Relaxed point defects in Li3SbSe4 (P-43m)

Each is one defect in a periodic cell, named by the atoms that it adds and removes. Nearby atoms may have rearranged, and its site needn't be the most stable one. Unless it was free, the lattice is the bulk crystal's, which may come from another functional.

One interstitial Se atom (Li18Sb6Se25, charge -2), relaxed in r2SCAN+rVV10:
49
Lattice="-6.247 -6.247 6.247 -6.247 6.247 6.247 -6.247 0 -12.494" pbc="T T T"
Se -7.974 1.698 -7.887
Li -9.367 -3.135 -6.297
Li -9.457 3.104 -6.142
Se -10.847 -4.55 -4.527
Se -14.189 -1.655 -4.487
Se -7.995 -1.652 -4.532
Se -10.962 1.585 -4.514
Sb -15.628 -3.088 -3.061
Li -12.512 -3.133 -3.074
Sb -9.383 -3.131 -3.108
Li -9.482 -0.002 -3.051
Li -3.027 -0.025 -3.142
Sb -9.372 3.018 -3.136
Li -12.512 3.164 -3.126
Li -6.339 3.104 -3.005
Se -4.468 -1.665 -1.778
Se -10.817 4.508 -1.678
Se -7.952 -4.529 -1.645
Se -17.045 -1.65 -1.623
Se -10.848 -1.737 -1.647
Se -8.008 1.561 -1.554
Se -14.13 1.614 -1.536
Li -9.408 -3.117 0.032
Li -9.368 3.155 -0.004
Se -13.203 0.672 0.701
Se -1.695 -1.571 1.557
Se -10.981 1.609 1.6
Se -14.135 -1.556 1.652
Se -8.009 -1.635 1.704
Se -4.549 1.753 1.717
Se -7.777 4.672 1.672
Se -10.826 -4.532 1.757
Li -6.195 -3.097 3.034
Sb -9.267 3.093 3.015
Li -15.61 -0.045 3.136
Li -3.114 -0.037 3.072
Li -12.453 3.125 3.089
Sb -9.391 -3.082 3.162
Li -9.399 0.088 3.199
Li -6.25 3.201 3.17
Se -4.537 -1.7 4.438
Se -7.919 -4.492 4.573
Se -10.819 -1.677 4.625
Se -7.82 1.723 4.608
Li -9.354 3.17 6.158
Li -9.346 -3.088 6.294
Se -10.894 1.705 7.791
Sb -9.304 3.079 9.236
Li -9.447 0.084 9.376

Li in place of one Sb atom (Li19Sb5Se24, charge -4), relaxed in r2SCAN+rVV10:
48
Lattice="-6.247 -6.247 6.247 -6.247 6.247 6.247 -6.247 0 -12.494" pbc="T T T"
Se -7.947 -1.672 -10.723
Sb -9.366 -3.146 -9.275
Li -9.407 -0.01 -9.324
Se -7.977 1.631 -7.918
Li -9.328 3.107 -6.226
Li -9.338 -3.162 -5.872
Se -10.865 -4.656 -4.64
Se -7.862 -1.606 -4.627
Se -10.802 1.754 -4.575
Li -6.271 3.095 -3.157
Li -6.643 -3.153 -3.124
Sb -15.516 -3.122 -3.135
Li -12.093 -3.141 -3.129
Li -9.371 -3.126 -3.115
Li -9.367 -0.305 -3.121
Li -3.159 0.001 -3.059
Li -12.47 3.089 -3.092
Sb -9.371 3.184 -3.125
Se -16.976 -1.671 -1.722
Se -14.138 1.596 -1.745
Se -7.937 1.752 -1.68
Se -7.874 -4.659 -1.605
Se -4.56 -1.679 -1.628
Se -10.876 -1.601 -1.619
Se -10.858 4.502 -1.638
Li -9.397 -3.155 -0.374
Li -9.41 3.099 -0.022
Se -14.133 -1.736 1.642
Se -10.856 -4.657 1.745
Se -7.911 -1.682 1.668
Se -10.756 1.624 1.673
Se -4.542 1.733 1.681
Se -8.007 4.57 1.721
Sb -9.377 -3.152 3.023
Li -6.248 -3.065 3.122
Li -9.326 -0.016 3.081
Li -15.621 0.322 3.128
Sb -9.463 3.119 3.135
Li -6.243 3.179 3.126
Se -7.919 -4.516 4.549
Se -10.789 -1.677 4.475
Se -4.586 -1.676 4.573
Se -7.945 1.73 4.57
Li -9.361 -3.072 6.194
Li -9.373 3.178 6.298
Se -7.93 -1.673 7.87
Se -10.821 1.736 7.939
Li -9.336 0.007 9.3
